Relaxed point defects in Y2IrGe2 (C2/m)

Each is one defect in a periodic cell, named by the atoms that it adds and removes. Nearby atoms may have rearranged, and its site needn't be the most stable one. Unless it was free, the lattice is the bulk crystal's, which may come from another functional.

One Y vacancy (Ge20Ir10Y19), relaxed in HSE06:
49
Lattice="4.6632 0 -9.1629 15.1458 0 -9.1593 4.0851 -10.7307 -18.3276" pbc="T T T"
Ge 19.981 -8.56 -28.562
Y 15.479 -8.594 -26.418
Ge 18.585 -8.57 -26.413
Y 20.664 -6.403 -26.404
Y 12.52 -8.637 -24.495
Y 17.789 -6.414 -24.457
Ir 14.822 -6.464 -24.41
Ir 20.064 -4.266 -24.408
Ir 9.517 -8.514 -24.298
Ge 15.583 -8.593 -23.381
Ge 7.725 -8.573 -22.381
Ge 12.994 -6.448 -22.431
Ge 18.235 -4.283 -22.429
Y 10.776 -8.601 -21.382
Ir 13.736 -8.585 -21.417
Y 16.041 -6.451 -21.342
Y 7.872 -8.675 -19.364
Ge 10.043 -6.47 -19.399
Y 13.145 -6.448 -19.404
Ge 15.284 -4.261 -19.397
Ge 8.604 -6.478 -17.263
Ge 13.845 -4.253 -17.261
Y 16.057 -2.137 -17.253
Y 10.76 -4.327 -17.243
Y 7.884 -4.317 -15.296
Y 13.098 -2.093 -15.33
Ir 15.454 0 -15.234
Ir 10.095 -2.217 -15.134
Ge 5.703 -6.401 -14.227
Ge 10.944 -4.33 -14.225
Ge 16.161 -2.138 -14.217
Ge 13.606 0 -13.275
Ge 8.303 -2.158 -13.217
Ir 14.314 -2.145 -12.252
Ir 3.842 -6.427 -12.244
Y 6.136 -4.279 -12.181
Ir 9.083 -4.303 -12.243
Y 11.354 -2.13 -12.217
Y 16.627 0 -12.211
Y 3.24 -4.283 -10.243
Ge 5.413 -2.17 -10.238
Y 8.45 -2.056 -10.2
Ge 10.716 0 -10.249
Y 13.808 0 -10.204
Ge 4.018 -2.161 -8.089
Ge 9.269 0 -8.103
Y 3.332 0 -6.186
Ge 6.279 0 -5.364
Ir 4.443 0 -3.117
